Relaxed structures from a DFT study of cyclo[CH(SiH)CHCHCHCH] adsorbed on Si-terminated Mo3Si(110)

They can include metastable forms and reference structures, such as a clean host or a free molecule. Learned potentials proposed many of the starting structures, and made any amorphous part.

A slab (C5H6Mo48Si25), relaxed in rev-vdW-DF2 with the first 32 atoms held:
84
Lattice="11.9807 0 0 -3.9936 11.2955 0 0 0 25" pbc="T T F"
Si 5.99 0 6
Si 9.984 1.412 6
Si 1.997 2.824 6
Si 5.99 4.236 6
Si -1.997 5.648 6
Si 1.997 7.06 6
Si 5.99 8.472 6
Si -1.997 9.884 6
Mo 0.499 0.706 6.865
Mo 3.494 0.706 6.865
Mo -0.499 3.53 6.865
Mo 8.486 3.53 6.865
Mo 4.493 6.354 6.865
Mo 7.488 6.354 6.865
Mo 0.499 9.178 6.865
Mo 3.494 9.178 6.865
Mo 7.987 0.706 7.729
Mo 5.99 2.118 7.729
Mo 3.994 3.53 7.729
Mo 1.997 4.942 7.729
Mo 0 6.354 7.729
Mo -1.997 7.766 7.729
Mo 7.987 9.178 7.729
Mo 5.99 10.589 7.729
Mo 1.498 2.118 8.594
Mo 10.483 2.118 8.594
Mo 6.489 4.942 8.594
Mo 9.485 4.942 8.594
Mo 2.496 7.766 8.594
Mo 5.491 7.766 8.594
Mo -1.498 10.589 8.594
Mo 1.498 10.589 8.594
Si 0 0.015 9.441
Si 3.99 1.402 9.437
Si 7.994 2.831 9.432
Si -0.008 4.229 9.433
Si 4.01 5.659 9.442
Si 7.974 7.051 9.438
Si 0.007 8.481 9.427
Si 3.987 9.887 9.427
Mo 6.554 0.79 10.315
Mo 5.46 3.435 10.326
Mo 2.561 3.618 10.316
Mo 1.439 6.268 10.319
Mo -1.438 6.443 10.318
Mo -2.564 9.092 10.319
Mo 6.527 9.273 10.319
Mo 9.415 0.654 10.352
Mo 0.025 2.141 11.144
Mo 9.989 3.542 11.15
Mo 1.993 9.171 11.148
Mo -0.012 10.574 11.143
Mo 1.999 0.706 11.155
Mo 7.996 4.954 11.165
Mo 5.995 6.359 11.165
Mo 3.994 7.761 11.164
Mo 4.436 2.025 12.089
Mo 0.459 4.881 12.111
Mo 3.547 4.997 12.113
Mo 8.431 7.707 12.114
Mo -0.452 7.831 12.104
Mo 4.359 10.459 12.142
Mo 7.557 10.656 12.085
Mo 7.575 2.247 12.21
Si 5.985 0.056 12.677
Si 10.059 1.393 12.723
Si 2.054 2.889 12.689
Si 5.94 4.175 12.703
Si -1.948 5.717 12.689
Si 1.954 6.994 12.688
Si 6.03 8.546 12.709
Si -2.041 9.817 12.692
H 7.481 2.142 14.032
Si 8.262 0.618 14.112
C 8.163 0.51 16.037
H 5.953 1.093 15.997
C 6.692 0.303 16.112
C 2.466 10.262 16.322
H 5.816 10.264 16.342
C 4.749 10.474 16.322
C 3.726 9.574 16.449
H 1.486 9.788 16.363
H 8.607 1.411 16.477
H 3.837 8.501 16.592

A slab (C5H6Mo48Si25), relaxed in rev-vdW-DF2 with the first 32 atoms held:
84
Lattice="11.9807 0 0 -3.9936 11.2955 0 0 0 25" pbc="T T F"
Si 5.99 0 6
Si 9.984 1.412 6
Si 1.997 2.824 6
Si 5.99 4.236 6
Si -1.997 5.648 6
Si 1.997 7.06 6
Si 5.99 8.472 6
Si -1.997 9.884 6
Mo 0.499 0.706 6.865
Mo 3.494 0.706 6.865
Mo -0.499 3.53 6.865
Mo 8.486 3.53 6.865
Mo 4.493 6.354 6.865
Mo 7.488 6.354 6.865
Mo 0.499 9.178 6.865
Mo 3.494 9.178 6.865
Mo 7.987 0.706 7.729
Mo 5.99 2.118 7.729
Mo 3.994 3.53 7.729
Mo 1.997 4.942 7.729
Mo 0 6.354 7.729
Mo -1.997 7.766 7.729
Mo 7.987 9.178 7.729
Mo 5.99 10.589 7.729
Mo 1.498 2.118 8.594
Mo 10.483 2.118 8.594
Mo 6.489 4.942 8.594
Mo 9.485 4.942 8.594
Mo 2.496 7.766 8.594
Mo 5.491 7.766 8.594
Mo -1.498 10.589 8.594
Mo 1.498 10.589 8.594
Si 0.017 0.011 9.443
Si 3.979 1.404 9.439
Si 7.994 2.834 9.427
Si -0.006 4.237 9.432
Si 3.993 5.662 9.44
Si 7.986 7.049 9.437
Si 0.006 8.476 9.43
Si 3.986 9.877 9.43
Mo 9.427 0.62 10.318
Mo 6.549 0.795 10.318
Mo 5.423 3.444 10.318
Mo 2.53 3.627 10.321
Mo 1.424 6.293 10.347
Mo -1.431 6.43 10.319
Mo -2.527 9.082 10.326
Mo 6.556 9.265 10.315
Mo 9.982 3.524 11.149
Mo 7.974 4.925 11.142
Mo 4.019 7.79 11.141
Mo 2.002 9.192 11.146
Mo 2.002 0.711 11.166
Mo 0.001 2.115 11.167
Mo 5.993 6.354 11.154
Mo 0.007 10.601 11.164
Mo 4.438 2.059 12.114
Mo 7.535 2.183 12.104
Mo 3.564 5.012 12.085
Mo 8.429 7.675 12.091
Mo 4.452 10.528 12.108
Mo 7.542 10.644 12.114
Mo 0.374 4.821 12.18
Mo -0.402 7.897 12.206
Si 6.038 0.068 12.689
Si 9.941 1.345 12.686
Si 2.038 2.896 12.711
Si 5.946 4.169 12.69
Si -2.007 5.707 12.679
Si 2.064 7.039 12.697
Si 6.046 8.538 12.688
Si -2.046 9.818 12.706
H -0.53 7.811 14.024
Si 0.266 6.309 14.132
C 0.35 6.447 16.064
H 1.971 8.038 16.209
H -1.819 5.77 16.311
C 0.918 7.788 16.32
H 0.889 5.556 16.414
C -1.1 6.585 16.36
C -1.35 7.9 16.646
C -0.109 8.639 16.624
H -2.33 8.33 16.848
H -0.018 9.71 16.8

A slab (C5H6Mo48Si25), relaxed in rev-vdW-DF2 with the first 32 atoms held:
84
Lattice="11.9807 0 0 -3.9936 11.2955 0 0 0 25" pbc="T T F"
Si 5.99 0 6
Si 9.984 1.412 6
Si 1.997 2.824 6
Si 5.99 4.236 6
Si -1.997 5.648 6
Si 1.997 7.06 6
Si 5.99 8.472 6
Si -1.997 9.884 6
Mo 0.499 0.706 6.865
Mo 3.494 0.706 6.865
Mo -0.499 3.53 6.865
Mo 8.486 3.53 6.865
Mo 4.493 6.354 6.865
Mo 7.488 6.354 6.865
Mo 0.499 9.178 6.865
Mo 3.494 9.178 6.865
Mo 7.987 0.706 7.729
Mo 5.99 2.118 7.729
Mo 3.994 3.53 7.729
Mo 1.997 4.942 7.729
Mo 0 6.354 7.729
Mo -1.997 7.766 7.729
Mo 7.987 9.178 7.729
Mo 5.99 10.589 7.729
Mo 1.498 2.118 8.594
Mo 10.483 2.118 8.594
Mo 6.489 4.942 8.594
Mo 9.485 4.942 8.594
Mo 2.496 7.766 8.594
Mo 5.491 7.766 8.594
Mo -1.498 10.589 8.594
Mo 1.498 10.589 8.594
Si 0.017 0.006 9.441
Si 3.982 1.395 9.435
Si 7.99 2.824 9.439
Si -0.012 4.225 9.438
Si 3.989 5.664 9.437
Si 7.979 7.048 9.434
Si 3.999 9.878 9.424
Si 0.006 8.481 9.452
Mo 9.434 0.614 10.324
Mo 5.422 3.459 10.307
Mo 2.549 3.62 10.312
Mo 1.395 6.314 10.328
Mo -1.447 6.434 10.293
Mo -2.516 9.066 10.329
Mo 6.547 9.263 10.309
Mo 6.541 0.776 10.356
Mo 4.016 7.765 11.147
Mo 2.038 9.185 11.104
Mo -0.015 10.58 11.145
Mo 1.994 0.708 11.161
Mo -0.007 2.114 11.164
Mo 9.977 3.521 11.165
Mo 7.984 4.933 11.157
Mo 5.993 6.345 11.157
Mo 4.431 2.076 12.079
Mo 7.553 2.218 12.083
Mo 0.431 4.869 12.077
Mo 3.535 5.006 12.105
Mo 8.431 7.678 12.078
Mo 4.46 10.528 12.122
Mo 7.528 10.649 12.105
Mo -0.415 7.913 12.36
Si 9.936 1.341 12.704
Si 2.034 2.895 12.687
Si 5.935 4.172 12.69
Si -1.94 5.733 12.67
Si 1.983 6.967 12.698
Si 6.048 8.528 12.674
Si -2.091 9.83 12.709
Si 6.016 0.123 12.757
Si 1.185 9.331 13.553
H -0.558 7.761 14.073
C 2.015 9.104 15.323
C 3.338 9.775 15.395
H 3.483 10.853 15.367
C 2.335 7.66 15.492
C 4.311 8.822 15.546
H 1.583 6.877 15.574
C 3.694 7.518 15.604
H 5.38 9.014 15.631
H 4.231 6.574 15.696
H 1.248 9.501 16.011

A slab (C5H6Mo48Si25), relaxed in rev-vdW-DF2 with the first 32 atoms held:
84
Lattice="11.9807 0 0 -3.9936 11.2955 0 0 0 25" pbc="T T F"
Si 5.99 0 6
Si 9.984 1.412 6
Si 1.997 2.824 6
Si 5.99 4.236 6
Si -1.997 5.648 6
Si 1.997 7.06 6
Si 5.99 8.472 6
Si -1.997 9.884 6
Mo 0.499 0.706 6.865
Mo 3.494 0.706 6.865
Mo -0.499 3.53 6.865
Mo 8.486 3.53 6.865
Mo 4.493 6.354 6.865
Mo 7.488 6.354 6.865
Mo 0.499 9.178 6.865
Mo 3.494 9.178 6.865
Mo 7.987 0.706 7.729
Mo 5.99 2.118 7.729
Mo 3.994 3.53 7.729
Mo 1.997 4.942 7.729
Mo 0 6.354 7.729
Mo -1.997 7.766 7.729
Mo 7.987 9.178 7.729
Mo 5.99 10.589 7.729
Mo 1.498 2.118 8.594
Mo 10.483 2.118 8.594
Mo 6.489 4.942 8.594
Mo 9.485 4.942 8.594
Mo 2.496 7.766 8.594
Mo 5.491 7.766 8.594
Mo -1.498 10.589 8.594
Mo 1.498 10.589 8.594
Si 0.013 0.009 9.439
Si 3.976 1.401 9.443
Si 7.995 2.831 9.431
Si -0.006 4.229 9.434
Si 3.996 5.658 9.437
Si 7.987 7.045 9.441
Si 0.006 8.468 9.427
Si 3.987 9.874 9.426
Mo 9.425 0.617 10.318
Mo 6.548 0.792 10.319
Mo 5.425 3.442 10.315
Mo 2.525 3.626 10.327
Mo 1.432 6.271 10.317
Mo -2.533 9.083 10.319
Mo 6.558 9.263 10.319
Mo -1.428 6.407 10.352
Mo 9.979 3.516 11.148
Mo 7.96 4.917 11.141
Mo 4.006 7.782 11.142
Mo 2 9.185 11.148
Mo 1.992 0.701 11.165
Mo -0.008 2.107 11.166
Mo 5.987 6.354 11.154
Mo -0.002 10.594 11.165
Mo 4.439 2.063 12.113
Mo 7.527 2.178 12.11
Mo 3.55 5.036 12.091
Mo 8.417 7.698 12.084
Mo -0.368 7.896 12.146
Mo 4.445 10.524 12.103
Mo 7.543 10.648 12.115
Mo 0.41 4.819 12.218
Si 6.032 0.066 12.688
Si 9.935 1.343 12.689
Si 2.046 2.887 12.704
Si 5.932 4.17 12.689
Si 9.902 5.66 12.716
Si 2.003 7.007 12.676
Si 6.035 8.538 12.691
Si -2.038 9.809 12.71
H 0.502 4.945 14.045
Si -0.311 6.45 14.122
H 1.93 6.196 16.121
C -0.333 6.518 16.051
C 1.098 6.893 16.205
H -2.163 7.848 16.282
C -1.079 7.765 16.316
H -0.694 5.56 16.444
C 1.16 8.244 16.437
C -0.176 8.777 16.505
H 2.073 8.831 16.529
H -0.421 9.828 16.652

A slab (C5H6Mo48Si25), relaxed in rev-vdW-DF2 with the first 32 atoms held:
84
Lattice="11.9807 0 0 -3.9936 11.2955 0 0 0 25" pbc="T T F"
Si 5.99 0 6
Si 9.984 1.412 6
Si 1.997 2.824 6
Si 5.99 4.236 6
Si -1.997 5.648 6
Si 1.997 7.06 6
Si 5.99 8.472 6
Si -1.997 9.884 6
Mo 0.499 0.706 6.865
Mo 3.494 0.706 6.865
Mo -0.499 3.53 6.865
Mo 8.486 3.53 6.865
Mo 4.493 6.354 6.865
Mo 7.488 6.354 6.865
Mo 0.499 9.178 6.865
Mo 3.494 9.178 6.865
Mo 7.987 0.706 7.729
Mo 5.99 2.118 7.729
Mo 3.994 3.53 7.729
Mo 1.997 4.942 7.729
Mo 0 6.354 7.729
Mo -1.997 7.766 7.729
Mo 7.987 9.178 7.729
Mo 5.99 10.589 7.729
Mo 1.498 2.118 8.594
Mo 10.483 2.118 8.594
Mo 6.489 4.942 8.594
Mo 9.485 4.942 8.594
Mo 2.496 7.766 8.594
Mo 5.491 7.766 8.594
Mo -1.498 10.589 8.594
Mo 1.498 10.589 8.594
Si 0.016 0.004 9.437
Si 3.982 1.405 9.429
Si 7.991 2.828 9.43
Si -0.007 4.223 9.436
Si 3.992 5.664 9.439
Si 7.978 7.049 9.436
Si 3.984 9.867 9.434
Si 0.012 8.485 9.454
Mo 9.44 0.614 10.313
Mo 6.545 0.783 10.347
Mo 5.422 3.457 10.313
Mo 2.554 3.615 10.317
Mo 1.406 6.301 10.33
Mo -1.449 6.419 10.28
Mo -2.511 9.072 10.327
Mo 6.554 9.262 10.316
Mo -0.01 10.622 11.134
Mo 1.985 0.715 11.158
Mo -0.006 2.115 11.163
Mo 9.976 3.519 11.155
Mo 7.981 4.932 11.156
Mo 5.991 6.349 11.162
Mo 4.005 7.763 11.16
Mo 2.018 9.177 11.166
Mo 4.446 2.085 12.096
Mo 7.563 2.222 12.083
Mo 0.431 4.851 12.075
Mo 3.545 4.998 12.113
Mo 8.433 7.677 12.076
Mo 4.476 10.531 12.095
Mo 7.533 10.65 12.117
Mo -0.424 7.867 12.261
Si 6.066 0.113 12.733
Si 9.943 1.344 12.696
Si 2.04 2.888 12.692
Si 5.945 4.174 12.696
Si -1.947 5.716 12.665
Si 1.975 6.945 12.704
Si 6.041 8.533 12.69
Si -2.073 9.826 12.708
Si 0.658 9.596 13.52
H -0.516 7.714 13.974
H 3.087 0.327 15.142
C 0.664 9.983 15.44
C -0.679 10.627 15.52
H 1.547 10.601 15.647
C 0.51 8.71 16.17
C -1.528 9.758 16.155
H 1.309 7.983 16.307
H -2.591 9.923 16.328
C -0.795 8.581 16.555
H -1.228 7.721 17.064
